Relaxed structures from a DFT study of these cases:
- MoO2Cl2 adsorbed on a full inhibitor layer of ethanol (bound by EtOH + OH* → C2H5O* + H2O; 5.9 per nm²) on amorphous HfO2 with 6.7 OH per nm²
- the reaction [C2H5O]* + MoO2Cl2 → Cl* + [C2H5O]MoO2Cl at a full inhibitor layer of ethanol (bound by EtOH + OH* → C2H5O* + H2O; 5.9 per nm²) on amorphous HfO2 with 6.7 OH per nm²
- the reaction MoO2Cl2 → MoO2Cl* + Cl* at a full inhibitor layer of ethanol (bound by EtOH + OH* → C2H5O* + H2O; 5.9 per nm²) on amorphous HfO2 with 6.7 OH per nm²
- the reaction O-H* + MoO2Cl2 → O-MoO2Cl* + HCl at a full inhibitor layer of ethanol (bound by EtOH + OH* → C2H5O* + H2O; 5.9 per nm²) on amorphous HfO2 with 6.7 OH per nm²
- MoO2Cl2 adsorbed on a full inhibitor layer of ethanol (bound by EtOH + OH* → C2H5O* + H2O; 5.9 per nm²), less one molecule per cell, on amorphous HfO2 with 6.7 OH per nm²
- the reaction MoO2Cl2 → MoO2Cl* + Cl* at a full inhibitor layer of ethanol (bound by EtOH + OH* → C2H5O* + H2O; 5.9 per nm²), less one molecule per cell, on amorphous HfO2 with 6.7 OH per nm²
- the reaction [C2H5O]* + MoO2Cl2 → Cl* + [C2H5O]MoO2Cl at a full inhibitor layer of ethanol (bound by EtOH + OH* → C2H5O* + H2O; 5.9 per nm²), less one molecule per cell, on amorphous HfO2 with 6.7 OH per nm²
- the reaction O-H* + MoO2Cl2 → O-MoO2Cl* + HCl at a full inhibitor layer of ethanol (bound by EtOH + OH* → C2H5O* + H2O; 5.9 per nm²), less one molecule per cell, on amorphous HfO2 with 6.7 OH per nm²

They can include metastable forms and reference structures, such as a clean host or a free molecule. Learned potentials proposed many of the starting structures, and made any amorphous part.

A slab (C14Cl2H42Hf28MoO65), relaxed in r2SCAN+rVV10 with the first 49 atoms held:
152
Lattice="11.0452 0 0 -0.3012 10.8186 0 0 0 30" pbc="T T F"
H 3.936 6.808 6
O 4.147 7.473 6.655
H 0.503 1.544 7.021
H 2.618 3.776 7.005
O 1.034 0.885 7.479
O 1.971 3.436 7.627
H 6.892 8.544 7.691
O 1.544 9.102 7.87
O 9.528 8.735 8.066
Hf 3.057 7.979 8.209
H 4.377 10.627 8.22
O 2.018 6.307 8.3
O 4.565 9.685 8.312
O 6.901 8.257 8.61
Hf -0.088 9.996 8.559
O 10.165 4.413 8.75
Hf 2.333 1.742 8.914
O 4.261 1.958 8.916
Hf 1.026 4.792 8.981
H 6.879 6.044 8.958
O 9.872 0.572 9.287
O 6.962 5.309 9.578
O 7.571 2.533 9.751
Hf 8.725 8.243 9.782
O 1.72 0.124 9.932
Hf 5.617 9.168 10.042
O 1.548 3.061 10.13
Hf 8.717 4.309 10.109
O 3.958 7.954 10.117
Hf 5.618 2.347 10.356
O 9.403 6.454 10.389
O 10.53 9.066 10.431
O 5.564 0.263 10.567
Hf 8.797 1.012 10.78
O 7.66 9.826 10.836
O 0.983 5.385 10.872
O 5.046 4.194 10.951
O 6.887 7.56 10.973
O 9.74 2.813 11.216
Hf 6.206 5.764 11.69
O 1.466 8.172 11.661
Hf 0.733 10.249 11.7
Hf -0.152 6.857 11.828
Hf 0.517 3.438 11.92
O 7.726 4.499 11.956
O 4.279 2.079 12.061
O 6.846 1.814 12.203
Hf 3.387 7.977 12.179
O 5.192 9.052 12.168
O 9.967 0.184 12.258
O 4.171 6.122 12.348
O 0.996 1.492 12.353
Hf 5.163 0.297 12.641
O 10.272 5.039 12.57
O 2.786 10.198 12.555
Hf 4.035 3.962 12.814
O 9.399 8.113 12.818
Hf 7.37 8.666 12.771
O 2.066 4.011 13.152
O 6.768 6.863 13.458
O 6.712 10.448 13.514
Hf 7.462 3.149 13.587
O 5.794 4.316 13.619
O 0.439 9.913 13.728
O 0.421 6.861 13.877
Hf 10.767 1.069 13.987
O -0.066 3.158 14.193
O 3.021 8.125 14.242
O 8.842 1.751 14.312
Hf 10.258 5.143 14.547
O 4.468 0.032 14.554
Hf 10.155 8.612 14.75
O 8.303 4.706 14.827
Hf 2.238 10.096 14.751
O 3.846 2.794 14.862
H 5.65 5.082 14.934
O 7.886 8.707 14.941
O 6.507 1.884 15.004
O 1.526 1.24 15.079
Hf 1.868 3.346 15.115
O 3.228 5.225 15.126
Hf 7.871 0.165 15.178
Hf 1.932 6.797 15.329
Hf 7.529 6.609 15.406
O 9.589 10.512 15.373
O 9.56 6.825 15.569
O 0.767 5.041 15.785
O 5.782 5.514 15.847
O 0.99 8.625 15.85
Hf 4.821 1.455 15.95
O 3.292 0.026 16.711
O 6.445 0.064 16.732
H 7.815 3.066 17.047
Hf 4.177 4.894 16.961
H 6.536 8.883 17.135
O 2.493 3.548 17.183
O 2.91 6.64 17.208
H 4.843 9.366 17.215
O 5.122 2.959 17.412
O 7.472 6.921 17.376
C 5.862 9.677 17.459
H 1.778 1.119 17.591
H 1.334 10.187 17.737
C 2.346 0.203 17.771
H 7.276 4.573 17.8
H 9.039 8.212 17.79
H 2.93 8.606 17.771
C 7.433 3.509 17.969
H 0.99 4.698 18.008
H 9.872 5.86 18.047
H 0.749 2.956 18.11
O 9.141 0.782 18.202
C 1.498 3.751 18.203
C 2.882 7.623 18.243
C 8.414 7.437 18.273
C 6.154 2.834 18.405
H 0.75 7.677 18.443
H 6.334 1.769 18.571
H 8.199 3.403 18.743
O 4.876 5.429 18.691
C 9.31 6.352 18.845
H 3.775 7.494 18.857
C 6.005 9.877 18.952
C 3.029 0.263 19.12
H 3.757 1.079 19.145
C 1.626 7.513 19.073
H 7.889 7.934 19.1
H 7.054 10.019 19.22
H 5.778 3.264 19.338
H 3.246 10.15 19.347
H 5.437 10.735 19.306
H 8.712 5.603 19.363
H 1.547 6.529 19.539
H 5.9 6.982 19.525
H 5.65 8.994 19.487
C 2.1 3.751 19.588
H 10.02 6.773 19.558
H 2.86 4.529 19.674
Mo 9.554 0.775 19.832
H 2.56 2.794 19.831
C 5.601 5.955 19.759
H 2.292 0.448 19.906
H 6.536 5.388 19.875
H 1.629 8.269 19.862
O 10.834 1.84 20.015
H 1.319 3.95 20.324
Cl 9.973 9.566 20.467
H 3.888 6.477 20.979
Cl 7.873 1.504 21.144
C 4.819 5.91 21.06
H 4.566 4.882 21.325
H 5.413 6.337 21.871

A slab (C14Cl2H42Hf28MoO65), relaxed in r2SCAN+rVV10 with the first 49 atoms held:
152
Lattice="11.0452 0 0 -0.3012 10.8186 0 0 0 30" pbc="T T F"
H 3.936 6.808 6
O 4.147 7.473 6.655
H 0.503 1.544 7.021
H 2.618 3.776 7.005
O 1.034 0.885 7.479
O 1.971 3.436 7.627
H 6.892 8.544 7.691
O 1.544 9.102 7.87
O 9.528 8.735 8.066
Hf 3.057 7.979 8.209
H 4.377 10.627 8.22
O 2.018 6.307 8.3
O 4.565 9.685 8.312
O 6.901 8.257 8.61
Hf -0.088 9.996 8.559
O 10.165 4.413 8.75
Hf 2.333 1.742 8.914
O 4.261 1.958 8.916
Hf 1.026 4.792 8.981
H 6.879 6.044 8.958
O 9.872 0.572 9.287
O 6.962 5.309 9.578
O 7.571 2.533 9.751
Hf 8.725 8.243 9.782
O 1.72 0.124 9.932
Hf 5.617 9.168 10.042
O 1.548 3.061 10.13
Hf 8.717 4.309 10.109
O 3.958 7.954 10.117
Hf 5.618 2.347 10.356
O 9.403 6.454 10.389
O 10.53 9.066 10.431
O 5.564 0.263 10.567
Hf 8.797 1.012 10.78
O 7.66 9.826 10.836
O 0.983 5.385 10.872
O 5.046 4.194 10.951
O 6.887 7.56 10.973
O 9.74 2.813 11.216
Hf 6.206 5.764 11.69
O 1.466 8.172 11.661
Hf 0.733 10.249 11.7
Hf -0.152 6.857 11.828
Hf 0.517 3.438 11.92
O 7.726 4.499 11.956
O 4.279 2.079 12.061
O 6.846 1.814 12.203
Hf 3.387 7.977 12.179
O 5.192 9.052 12.168
O 9.964 0.184 12.259
O 4.172 6.123 12.348
O 0.996 1.491 12.353
Hf 5.164 0.296 12.641
O 10.272 5.039 12.569
O 2.785 10.197 12.552
Hf 4.035 3.961 12.815
O 9.398 8.113 12.819
Hf 7.369 8.667 12.774
O 2.065 4.011 13.15
O 6.769 6.863 13.46
O 6.712 10.448 13.521
Hf 7.462 3.148 13.588
O 5.795 4.315 13.62
O 0.438 9.913 13.727
O 0.42 6.862 13.876
Hf 10.764 1.069 13.986
O -0.067 3.157 14.191
O 3.021 8.127 14.241
O 8.841 1.751 14.315
O 4.461 0.037 14.548
Hf 10.257 5.142 14.545
Hf 10.154 8.61 14.75
O 8.303 4.704 14.828
Hf 2.235 10.096 14.75
O 3.844 2.794 14.857
H 5.654 5.078 14.932
O 7.888 8.705 14.948
O 6.509 1.886 15.013
O 1.523 1.24 15.08
Hf 1.867 3.344 15.112
O 3.229 5.227 15.12
Hf 7.872 0.166 15.187
Hf 1.932 6.797 15.325
Hf 7.53 6.608 15.408
O 9.591 10.51 15.371
O 9.561 6.823 15.57
O 0.768 5.041 15.78
O 5.784 5.511 15.846
Hf 4.818 1.453 15.948
O 0.99 8.625 15.851
O 3.287 0.028 16.712
O 6.417 0.041 16.714
Hf 4.176 4.895 16.956
H 7.804 3.098 17.06
H 6.498 8.853 17.087
O 2.493 3.551 17.177
O 2.914 6.641 17.201
H 4.806 9.344 17.173
O 5.111 2.958 17.408
O 7.473 6.906 17.381
C 5.827 9.645 17.422
H 1.785 1.13 17.604
H 1.32 10.197 17.727
C 2.342 0.204 17.772
H 7.242 4.587 17.831
H 9.043 8.193 17.788
H 2.896 8.604 17.772
H 0.696 3.039 18.046
C 7.411 3.522 17.986
H 1.044 4.762 18.017
O 8.978 0.767 18.05
H 9.873 5.841 18.06
C 1.491 3.779 18.185
C 2.885 7.618 18.242
C 8.416 7.422 18.275
C 6.137 2.826 18.404
H 0.759 7.613 18.488
H 6.325 1.76 18.553
O 4.859 5.419 18.697
H 8.173 3.419 18.765
H 3.795 7.508 18.834
C 9.31 6.338 18.853
C 5.971 9.824 18.917
C 3.022 0.24 19.123
C 1.652 7.473 19.099
H 7.895 7.924 19.102
H 3.749 1.057 19.169
H 7.022 9.921 19.196
H 5.751 3.236 19.343
H 3.24 10.124 19.334
H 5.433 10.699 19.276
H 8.711 5.593 19.377
H 5.581 8.95 19.442
C 2.065 3.69 19.579
H 1.61 6.486 19.565
H 10.019 6.763 19.567
H 5.884 6.961 19.552
Mo 9.456 0.796 19.666
H 2.891 4.393 19.694
O 10.641 1.969 19.811
H 2.429 2.69 19.805
C 5.579 5.933 19.774
H 2.283 0.405 19.912
H 6.512 5.363 19.892
H 1.652 8.227 19.89
H 1.292 3.945 20.308
Cl 10.069 9.656 20.255
H 3.855 6.442 20.982
Cl 7.798 1.378 21.076
C 4.788 5.88 21.069
H 4.54 4.85 21.329
H 5.373 6.308 21.886

A slab (C14Cl2H42Hf28MoO65), relaxed in r2SCAN+rVV10 with the first 49 atoms held:
152
Lattice="11.0452 0 0 -0.3012 10.8186 0 0 0 30" pbc="T T F"
H 3.936 6.808 6
O 4.147 7.473 6.655
H 0.503 1.544 7.021
H 2.618 3.776 7.005
O 1.034 0.885 7.479
O 1.971 3.436 7.627
H 6.892 8.544 7.691
O 1.544 9.102 7.87
O 9.528 8.735 8.066
Hf 3.057 7.979 8.209
H 4.377 10.627 8.22
O 2.018 6.307 8.3
O 4.565 9.685 8.312
O 6.901 8.257 8.61
Hf -0.088 9.996 8.559
O 10.165 4.413 8.75
Hf 2.333 1.742 8.914
O 4.261 1.958 8.916
Hf 1.026 4.792 8.981
H 6.879 6.044 8.958
O 9.872 0.572 9.287
O 6.962 5.309 9.578
O 7.571 2.533 9.751
Hf 8.725 8.243 9.782
O 1.72 0.124 9.932
Hf 5.617 9.168 10.042
O 1.548 3.061 10.13
Hf 8.717 4.309 10.109
O 3.958 7.954 10.117
Hf 5.618 2.347 10.356
O 9.403 6.454 10.389
O 10.53 9.066 10.431
O 5.564 0.263 10.567
Hf 8.797 1.012 10.78
O 7.66 9.826 10.836
O 0.983 5.385 10.872
O 5.046 4.194 10.951
O 6.887 7.56 10.973
O 9.74 2.813 11.216
Hf 6.206 5.764 11.69
O 1.466 8.172 11.661
Hf 0.733 10.249 11.7
Hf -0.152 6.857 11.828
Hf 0.517 3.438 11.92
O 7.726 4.499 11.956
O 4.279 2.079 12.061
O 6.846 1.814 12.203
Hf 3.387 7.977 12.179
O 5.192 9.052 12.168
O 9.968 0.185 12.258
O 4.171 6.122 12.349
O 0.999 1.493 12.355
Hf 5.164 0.299 12.641
O 10.273 5.038 12.572
O 2.786 10.197 12.558
Hf 4.034 3.96 12.813
O 9.4 8.113 12.816
Hf 7.37 8.661 12.768
O 2.065 4.013 13.157
O 6.768 6.86 13.459
O 6.714 10.448 13.497
Hf 7.459 3.154 13.586
O 5.791 4.316 13.622
O 0.442 9.916 13.728
O 0.421 6.86 13.878
Hf 10.77 1.072 13.986
O -0.066 3.157 14.196
O 3.019 8.122 14.245
O 8.843 1.754 14.312
Hf 10.254 5.143 14.549
O 4.477 0.035 14.553
Hf 10.156 8.612 14.746
O 8.3 4.707 14.832
Hf 2.246 10.094 14.75
O 3.842 2.791 14.865
O 7.882 8.71 14.937
O 6.5 1.878 14.984
H 5.637 5.097 14.95
O 1.522 1.238 15.093
Hf 1.867 3.347 15.122
O 3.222 5.223 15.143
Hf 7.863 0.165 15.159
Hf 1.926 6.797 15.337
Hf 7.525 6.614 15.414
O 9.584 10.514 15.366
O 9.558 6.829 15.566
O 0.76 5.039 15.793
O 0.986 8.629 15.85
O 5.773 5.526 15.86
Hf 4.828 1.462 15.955
O 3.327 0.01 16.703
O 6.486 0.105 16.755
Hf 4.167 4.898 16.98
H 7.818 3.025 17.063
O 2.484 3.538 17.199
O 2.885 6.64 17.224
H 6.612 8.948 17.229
O 5.129 2.971 17.416
O 7.487 6.949 17.378
H 4.923 9.422 17.377
H 1.827 1.098 17.601
C 5.95 9.751 17.556
C 2.407 0.19 17.783
H 7.334 4.551 17.81
H 9.07 8.226 17.77
H 2.952 8.609 17.771
H 1.401 10.17 17.774
C 7.453 3.482 17.986
H 0.909 4.585 18.026
H 9.887 5.89 18.096
Cl 9.932 0.635 18.196
H 0.811 2.829 18.171
C 1.495 3.685 18.232
C 8.431 7.474 18.269
C 2.853 7.633 18.251
C 6.153 2.852 18.425
H 0.715 7.753 18.375
H 6.308 1.791 18.624
O 4.872 5.453 18.695
H 8.207 3.344 18.766
C 9.31 6.395 18.875
H 3.718 7.481 18.897
C 1.564 7.57 19.036
C 6.17 10.023 19.028
C 3.122 0.277 19.113
H 3.841 1.102 19.108
H 7.909 8.002 19.079
H 7.205 10.318 19.207
H 5.778 3.318 19.339
H 3.357 10.173 19.339
H 8.7 5.654 19.392
H 5.519 10.808 19.408
H 1.439 6.593 19.507
H 5.828 7.058 19.513
C 2.114 3.762 19.609
H 10.006 6.83 19.595
H 5.975 9.118 19.607
H 2.766 4.633 19.69
H 2.704 2.875 19.837
C 5.585 6.017 19.753
H 1.561 8.332 19.822
H 2.408 0.468 19.918
H 6.546 5.496 19.855
Mo 9.813 0.684 20.438
H 1.326 3.849 20.36
O 8.462 1.552 20.924
O 0.109 1.505 21.022
H 3.871 6.473 21
C 4.82 5.935 21.062
H 4.604 4.896 21.319
Cl 9.476 9.432 21.318
H 5.41 6.371 21.872

A slab (C14H42Hf28O63), relaxed in r2SCAN+rVV10 with the first 49 atoms held:
147
Lattice="11.0452 0 0 -0.3012 10.8186 0 0 0 30" pbc="T T F"
H 3.936 6.808 6
O 4.147 7.473 6.655
H 0.503 1.544 7.021
H 2.618 3.776 7.005
O 1.034 0.885 7.479
O 1.971 3.436 7.627
H 6.892 8.544 7.691
O 1.544 9.102 7.87
O 9.528 8.735 8.066
Hf 3.057 7.979 8.209
H 4.377 10.627 8.22
O 2.018 6.307 8.3
O 4.565 9.685 8.312
O 6.901 8.257 8.61
Hf -0.088 9.996 8.559
O 10.165 4.413 8.75
Hf 2.333 1.742 8.914
O 4.261 1.958 8.916
Hf 1.026 4.792 8.981
H 6.879 6.044 8.958
O 9.872 0.572 9.287
O 6.962 5.309 9.578
O 7.571 2.533 9.751
Hf 8.725 8.243 9.782
O 1.72 0.124 9.932
Hf 5.617 9.168 10.042
O 1.548 3.061 10.13
Hf 8.717 4.309 10.109
O 3.958 7.954 10.117
Hf 5.618 2.347 10.356
O 9.403 6.454 10.389
O 10.53 9.066 10.431
O 5.564 0.263 10.567
Hf 8.797 1.012 10.78
O 7.66 9.826 10.836
O 0.983 5.385 10.872
O 5.046 4.194 10.951
O 6.887 7.56 10.973
O 9.74 2.813 11.216
Hf 6.206 5.764 11.69
O 1.466 8.172 11.661
Hf 0.733 10.249 11.7
Hf -0.152 6.857 11.828
Hf 0.517 3.438 11.92
O 7.726 4.499 11.956
O 4.279 2.079 12.061
O 6.846 1.814 12.203
Hf 3.387 7.977 12.179
O 5.192 9.052 12.168
O 9.965 0.185 12.262
O 0.997 1.491 12.355
O 4.172 6.122 12.35
Hf 5.167 0.299 12.641
O 10.273 5.038 12.571
O 2.785 10.197 12.559
Hf 4.036 3.962 12.814
O 9.401 8.115 12.819
Hf 7.372 8.661 12.768
O 2.067 4.007 13.153
O 6.771 6.86 13.459
O 6.715 10.447 13.495
Hf 7.462 3.153 13.585
O 5.794 4.316 13.622
O 0.439 9.917 13.731
O 0.422 6.859 13.877
Hf 10.771 1.07 13.991
O -0.064 3.156 14.195
O 3.021 8.122 14.244
O 8.844 1.753 14.311
Hf 10.255 5.143 14.548
O 4.477 0.033 14.551
O 8.301 4.706 14.833
Hf 10.156 8.617 14.753
Hf 2.246 10.094 14.751
O 3.847 2.793 14.874
H 5.647 5.09 14.944
O 7.883 8.713 14.94
O 6.499 1.874 14.976
O 1.529 1.236 15.092
Hf 1.868 3.344 15.118
O 3.222 5.22 15.131
Hf 7.869 0.162 15.158
Hf 1.928 6.796 15.33
Hf 7.528 6.613 15.415
O 9.586 10.519 15.388
O 9.56 6.829 15.563
O 0.763 5.037 15.79
O 0.989 8.627 15.849
O 5.777 5.522 15.855
Hf 4.833 1.456 15.953
O 3.336 0.004 16.704
O 6.506 0.119 16.764
Hf 4.168 4.892 16.965
H 7.796 2.939 17.055
O 2.48 3.536 17.193
O 2.893 6.634 17.21
H 6.627 8.966 17.259
O 5.125 2.971 17.413
O 7.498 6.931 17.382
H 4.97 9.489 17.545
C 6.017 9.796 17.621
H 1.875 1.096 17.666
H 2.932 8.604 17.748
C 2.446 0.175 17.809
H 7.389 4.489 17.797
H 9.094 8.187 17.788
H 1.427 10.167 17.807
C 7.463 3.417 17.98
H 0.939 4.618 18.04
H 9.902 5.84 18.042
H 0.755 2.865 18.101
C 1.479 3.683 18.212
C 2.864 7.63 18.234
C 8.457 7.427 18.275
C 6.138 2.849 18.429
H 0.729 7.694 18.398
H 6.253 1.79 18.658
O 4.861 5.449 18.687
H 8.218 3.245 18.752
C 9.336 6.326 18.84
H 3.746 7.5 18.862
C 1.594 7.538 19.045
C 3.209 0.221 19.117
H 3.92 1.053 19.116
H 7.95 7.935 19.106
C 6.382 10.111 19.057
H 7.412 10.465 19.127
H 5.775 3.355 19.327
H 8.728 5.574 19.343
H 3.462 10.116 19.286
H 6.023 0.042 19.491
H 1.505 6.56 19.523
H 5.784 7.098 19.461
C 2.079 3.664 19.6
H 10.04 6.737 19.567
H 2.768 4.499 19.734
C 5.576 6.052 19.721
H 6.289 9.208 19.665
H 2.625 2.741 19.788
H 6.555 5.564 19.814
H 1.582 8.304 19.825
H 2.523 0.367 19.954
H 1.284 3.756 20.344
C 4.834 5.968 21.043
H 3.867 6.473 20.984
H 4.656 4.926 21.318
H 5.419 6.437 21.837

A slab (C14H42Hf28O63), relaxed in r2SCAN+rVV10 with the first 49 atoms held:
147
Lattice="11.0452 0 0 -0.3012 10.8186 0 0 0 30" pbc="T T F"
H 3.936 6.808 6
O 4.147 7.473 6.655
H 0.503 1.544 7.021
H 2.618 3.776 7.005
O 1.034 0.885 7.479
O 1.971 3.436 7.627
H 6.892 8.544 7.691
O 1.544 9.102 7.87
O 9.528 8.735 8.066
Hf 3.057 7.979 8.209
H 4.377 10.627 8.22
O 2.018 6.307 8.3
O 4.565 9.685 8.312
O 6.901 8.257 8.61
Hf -0.088 9.996 8.559
O 10.165 4.413 8.75
Hf 2.333 1.742 8.914
O 4.261 1.958 8.916
Hf 1.026 4.792 8.981
H 6.879 6.044 8.958
O 9.872 0.572 9.287
O 6.962 5.309 9.578
O 7.571 2.533 9.751
Hf 8.725 8.243 9.782
O 1.72 0.124 9.932
Hf 5.617 9.168 10.042
O 1.548 3.061 10.13
Hf 8.717 4.309 10.109
O 3.958 7.954 10.117
Hf 5.618 2.347 10.356
O 9.403 6.454 10.389
O 10.53 9.066 10.431
O 5.564 0.263 10.567
Hf 8.797 1.012 10.78
O 7.66 9.826 10.836
O 0.983 5.385 10.872
O 5.046 4.194 10.951
O 6.887 7.56 10.973
O 9.74 2.813 11.216
Hf 6.206 5.764 11.69
O 1.466 8.172 11.661
Hf 0.733 10.249 11.7
Hf -0.152 6.857 11.828
Hf 0.517 3.438 11.92
O 7.726 4.499 11.956
O 4.279 2.079 12.061
O 6.846 1.814 12.203
Hf 3.387 7.977 12.179
O 5.192 9.052 12.168
O 9.954 0.174 12.263
O 1 1.489 12.342
O 4.163 6.126 12.354
O 10.263 5.035 12.545
Hf 5.148 0.303 12.644
O 2.79 10.176 12.57
Hf 7.364 8.714 12.739
Hf 4.041 3.946 12.823
O 9.377 8.087 12.809
O 2.071 4.122 13.195
O 6.693 6.911 13.435
O 6.693 10.472 13.509
Hf 7.395 3.175 13.596
O 5.778 4.364 13.629
O 0.433 9.898 13.715
O 0.39 6.856 13.908
Hf 10.757 1.066 13.978
O -0.063 3.143 14.147
O 8.826 1.78 14.316
O 2.986 8.064 14.282
Hf 10.241 5.134 14.515
O 4.463 0.072 14.551
Hf 10.168 8.628 14.741
O 3.79 2.767 14.773
O 8.263 4.74 14.809
Hf 2.256 10.056 14.756
O 7.892 8.724 14.894
O 6.465 1.929 15.02
O 1.516 1.182 15.057
Hf 1.85 3.283 15.137
Hf 7.862 0.209 15.164
Hf 7.555 6.655 15.237
O 9.573 10.529 15.37
Hf 1.872 6.755 15.452
O 9.509 6.838 15.589
O 0.699 5.009 15.744
O 3.174 5.165 15.727
O 0.93 8.622 15.852
Hf 4.776 1.503 15.959
O 3.086 10.736 16.679
O 6.558 0.213 16.806
O 6.847 6.752 17.058
H 0.277 1.772 17.189
O 1.824 3.12 17.25
H 10.838 3.465 17.425
H 8.823 4.848 17.492
O 2.086 6.599 17.537
O 4.517 2.895 17.562
H 5.947 9.141 17.609
H 8.426 9.487 17.561
H 1.291 10.322 17.598
C 0.533 2.704 17.712
Hf 3.271 4.774 17.764
H 5.444 6.207 17.758
H 10.472 6.33 17.869
C 6.37 10.109 17.896
C 2.279 10.718 17.859
H 7.21 4.395 18.066
H 2.437 0.926 18.198
C 7.617 6.48 18.241
C 8.068 5.036 18.259
H 8.469 7.163 18.267
H 1.009 8.175 18.276
C 7.814 9.964 18.333
O 4.811 5.773 18.359
H 3.205 8.895 18.548
H 8.547 0.124 18.561
H 4.784 1.128 18.601
C 1.274 7.158 18.57
H 5.782 10.494 18.733
C 4.685 2.2 18.812
C 0.023 6.342 18.781
C 2.901 9.864 18.947
H 6.813 2.449 19.039
H 0.269 5.315 19.049
H 6.975 6.687 19.101
C 0.436 2.469 19.207
H 8.499 4.771 19.228
H 7.879 9.344 19.229
H 10.478 2.093 19.429
H 3.773 2.317 19.408
H 3.779 10.333 19.39
H 1.158 1.726 19.549
H 1.872 7.203 19.483
C 5.894 2.659 19.59
O 2.641 4.579 19.61
H 10.468 6.777 19.586
H 0.605 3.381 19.773
H 5.838 3.731 19.785
H 2.181 9.695 19.751
H 5.936 2.127 20.544
C 2.591 5.032 20.926
H 3.238 5.915 21.044
H 1.564 5.348 21.172
H 4.065 3.663 21.702
H 2.402 3.06 21.782
C 3.029 3.946 21.895
H 2.954 4.294 22.928

A slab (C14ClH41Hf28MoO65), relaxed in r2SCAN+rVV10 with the first 49 atoms held:
150
Lattice="11.0452 0 0 -0.3012 10.8186 0 0 0 30" pbc="T T F"
H 3.936 6.808 6
O 4.147 7.473 6.655
H 0.503 1.544 7.021
H 2.618 3.776 7.005
O 1.034 0.885 7.479
O 1.971 3.436 7.627
H 6.892 8.544 7.691
O 1.544 9.102 7.87
O 9.528 8.735 8.066
Hf 3.057 7.979 8.209
H 4.377 10.627 8.22
O 2.018 6.307 8.3
O 4.565 9.685 8.312
O 6.901 8.257 8.61
Hf -0.088 9.996 8.559
O 10.165 4.413 8.75
Hf 2.333 1.742 8.914
O 4.261 1.958 8.916
Hf 1.026 4.792 8.981
H 6.879 6.044 8.958
O 9.872 0.572 9.287
O 6.962 5.309 9.578
O 7.571 2.533 9.751
Hf 8.725 8.243 9.782
O 1.72 0.124 9.932
Hf 5.617 9.168 10.042
O 1.548 3.061 10.13
Hf 8.717 4.309 10.109
O 3.958 7.954 10.117
Hf 5.618 2.347 10.356
O 9.403 6.454 10.389
O 10.53 9.066 10.431
O 5.564 0.263 10.567
Hf 8.797 1.012 10.78
O 7.66 9.826 10.836
O 0.983 5.385 10.872
O 5.046 4.194 10.951
O 6.887 7.56 10.973
O 9.74 2.813 11.216
Hf 6.206 5.764 11.69
O 1.466 8.172 11.661
Hf 0.733 10.249 11.7
Hf -0.152 6.857 11.828
Hf 0.517 3.438 11.92
O 7.726 4.499 11.956
O 4.279 2.079 12.061
O 6.846 1.814 12.203
Hf 3.387 7.977 12.179
O 5.192 9.052 12.168
O 9.965 0.18 12.257
O 1.007 1.498 12.351
O 4.168 6.13 12.356
O 10.265 5.041 12.537
O 2.786 10.172 12.582
Hf 5.177 0.314 12.659
Hf 4.038 3.943 12.813
O 9.389 8.103 12.792
Hf 7.371 8.695 12.751
O 2.066 4.135 13.21
O 6.752 6.875 13.467
O 6.704 10.46 13.502
Hf 7.385 3.184 13.593
O 5.759 4.362 13.625
O 0.43 9.906 13.725
O 0.37 6.872 13.915
Hf 10.744 1.071 13.978
O -0.087 3.156 14.141
O 8.808 1.773 14.325
O 2.975 8.05 14.284
Hf 10.206 5.157 14.502
O 4.466 0.028 14.566
O 8.253 4.756 14.729
Hf 10.143 8.623 14.731
O 3.762 2.767 14.782
Hf 2.252 10.035 14.752
O 6.394 1.892 14.915
O 7.915 8.743 14.879
O 1.488 1.217 15.074
Hf 1.821 3.289 15.114
Hf 7.862 0.191 15.17
Hf 7.477 6.671 15.345
O 9.579 10.538 15.372
Hf 1.86 6.762 15.456
O 9.456 6.85 15.593
O 0.685 5.025 15.737
O 3.184 5.163 15.772
Hf 4.756 1.489 15.941
O 0.928 8.596 15.861
H 8.341 2.854 16.44
O 3.017 10.762 16.672
O 6.609 0.35 16.831
O 6.222 7.624 16.777
O 7.354 5.494 17.124
H 0.16 1.95 17.219
O 1.783 3.203 17.29
H 9.303 4.892 17.255
C 8.025 3.16 17.435
H 1.086 10.529 17.362
H 6.954 2.988 17.522
H 10.837 3.655 17.542
H 8.112 9.232 17.492
O 4.439 2.829 17.607
O 2.13 6.57 17.575
C 2.348 0.097 17.72
C 8.333 4.62 17.681
C 0.479 2.84 17.78
Hf 3.184 4.706 17.765
H 10.436 6.527 17.837
H 2.22 1.16 17.9
C 6.58 10.631 18.127
H 8.743 10.79 18.062
H 8.536 2.537 18.174
H 1.092 8.209 18.219
C 7.968 10.033 18.223
Mo 6.164 6.731 18.349
O 5.045 5.356 18.422
H 5.817 9.888 18.359
C 1.294 7.198 18.566
H 4.758 1.106 18.695
H 2.79 9.189 18.731
H 8.396 4.832 18.752
C -0.016 6.474 18.75
H 6.799 0.621 18.861
C 4.493 2.151 18.882
H 0.139 5.428 19.018
C 2.441 10.183 18.98
H 8.121 9.598 19.213
H 3.485 2.142 19.311
C 0.438 2.549 19.266
O 7.498 6.725 19.397
H 1.113 1.738 19.541
H 10.468 2.245 19.534
H 6.485 2.732 19.536
H 10.452 6.946 19.55
H 1.866 7.242 19.492
H 3.238 10.675 19.534
H 1.581 10.086 19.648
O 2.706 4.678 19.656
Cl 4.839 8.051 19.727
H 0.703 3.428 19.847
C 5.458 2.73 19.896
H 5.192 3.748 20.168
H 5.413 2.11 20.795
C 2.812 4.665 21.05
H 3.798 5.056 21.338
H 2.77 3.62 21.395
H 0.735 5.124 21.468
H 1.81 6.529 21.496
C 1.732 5.471 21.746
H 1.837 5.371 22.829
